Relaxed crystal structures

RbTl(SO4)2 (R32), relaxed in r2SCAN+rVV10:
{"group": "R32", "cell": {"a": 4.875, "c": 25.059}, "sites": [["Rb", "3a", 0, 0, 0], ["Tl", "3b", 0, 0, 0.5], ["S", "6c", 0, 0, 0.2436], ["O", "6c", 0, 0, 0.3015], ["O", "18f", 0.0011, 0.7121, 0.2234]]}

K2S2O6 (P321), relaxed in r2SCAN+rVV10:
{"group": "P321", "cell": {"a": 9.624, "c": 6.202}, "sites": [["K", "3e", 0.2943, 0, 0], ["K", "3f", 0.6184, 0, 0.5], ["S", "2c", 0, 0, 0.3234], ["S", "2d", "1/3", "2/3", 0.2551], ["S", "2d", "1/3", "2/3", 0.9079], ["O", "6g", 0.0245, 0.8674, 0.7383], ["O", "6g", 0.169, 0.6218, 0.8524], ["O", "6g", 0.2006, 0.5089, 0.3165]]}

PdSO4 (C2/c), relaxed in r2SCAN+rVV10:
{"group": "C2/c", "cell": {"a": 8.022, "b": 4.72, "c": 8.094, "beta": 93.41}, "sites": [["Pd", "4c", 0.25, 0.25, 0], ["S", "4e", 0, 0.067, 0.25], ["O", "8f", 0.0256, 0.2472, 0.1028], ["O", "8f", 0.1518, 0.1094, 0.7797]]}

Nd2Ti2O5S2 (I4/mmm), relaxed in r2SCAN+rVV10:
{"group": "I4/mmm", "cell": {"a": 3.839, "c": 23.206}, "sites": [["Nd", "4e", 0, 0, 0.3346], ["Ti", "4e", 0, 0, 0.0772], ["O", "2a", 0, 0, 0], ["O", "8g", 0, 0.5, 0.096], ["S", "4e", 0, 0, 0.2036]]}

Tb2Ti2O5S2 (I4/mmm), relaxed in r2SCAN+rVV10:
{"group": "I4/mmm", "cell": {"a": 3.769, "c": 22.867}, "sites": [["Tb", "4e", 0, 0, 0.3336], ["Ti", "4e", 0, 0, 0.0785], ["O", "2a", 0, 0, 0], ["O", "8g", 0, 0.5, 0.0992], ["S", "4e", 0, 0, 0.2049]]}
